Relaxed point defects in Fe7InN2 (Fm-3m)

Each is one defect in a periodic cell, named by the atoms that it adds and removes. Nearby atoms may have rearranged, and its site needn't be the most stable one. Unless it was free, the lattice is the bulk crystal's, which may come from another functional.

One interstitial N atom (Fe56In8N17, net moment 142.2 μB), relaxed in r2SCAN with the lattice free:
81
Lattice="-7.7304 0 7.6908 0 7.7304 7.6908 0 7.7304 -7.6908" pbc="T T T"
Fe -0.008 7.729 -7.679
Fe -1.893 7.729 -5.756
N -3.864 7.729 -2.168
N -1.914 5.78 -1.933
Fe -1.858 7.729 -1.929
N -1.914 9.679 -1.933
Fe -3.864 3.855 0.012
Fe -1.916 5.781 0.009
Fe -1.916 9.677 0.009
Fe -3.864 11.604 0.012
In -3.864 7.729 0.097
N -1.916 1.946 1.915
Fe -3.864 1.97 1.935
Fe -1.922 3.873 1.91
N -5.792 5.801 1.931
Fe -3.864 5.787 1.925
N -1.935 5.801 1.931
Fe -0.007 5.787 1.91
Fe -5.806 7.729 1.925
Fe -1.921 7.729 1.925
N -5.792 9.658 1.931
Fe -3.864 9.672 1.925
N -1.935 9.658 1.931
Fe -0.007 9.671 1.91
Fe -1.922 11.586 1.91
Fe -3.864 13.489 1.935
N -1.916 13.512 1.915
Fe -1.854 2.009 3.827
In -3.864 3.878 3.834
Fe -5.788 5.805 3.85
Fe -1.939 5.805 3.85
In -7.715 7.729 3.834
In -0.012 7.729 3.834
Fe -5.788 9.653 3.85
Fe -1.939 9.653 3.85
In -3.864 11.581 3.834
Fe -1.854 13.45 3.827
Fe -3.864 7.729 3.851
N -5.813 1.948 5.758
Fe -3.864 2.004 5.762
Fe -5.796 3.871 5.77
Fe -1.931 3.871 5.77
Fe -7.722 5.797 5.77
N -5.786 5.807 5.77
Fe -3.864 5.797 5.784
N -1.941 5.807 5.77
Fe -0.005 5.797 5.77
Fe -5.796 7.729 5.784
Fe -1.932 7.729 5.784
Fe -7.722 9.662 5.77
N -5.786 9.652 5.77
Fe -3.864 9.661 5.784
N -1.941 9.652 5.77
Fe -0.005 9.662 5.77
Fe -5.796 11.588 5.77
Fe -1.931 11.588 5.77
N -5.813 13.51 5.758
Fe -3.864 13.454 5.762
Fe -5.812 1.947 7.7
In -7.729 3.864 7.681
Fe -5.793 5.8 7.693
Fe -1.934 5.8 7.693
Fe -7.72 7.729 7.703
In -3.864 7.729 7.732
Fe -5.793 9.659 7.693
Fe -1.934 9.659 7.693
In -7.729 11.594 7.681
Fe -5.812 13.512 7.7
Fe -7.72 1.941 9.601
Fe -5.806 3.856 9.601
N -5.811 5.782 9.606
Fe -5.834 7.729 9.626
N -5.811 9.677 9.606
Fe -5.806 11.603 9.601
Fe -7.72 13.518 9.601
Fe -3.864 7.729 11.274
Fe -7.729 3.864 11.534
Fe -5.873 5.72 11.517
Fe -5.873 9.739 11.517
Fe -7.729 11.594 11.534
Fe -5.869 7.729 13.453
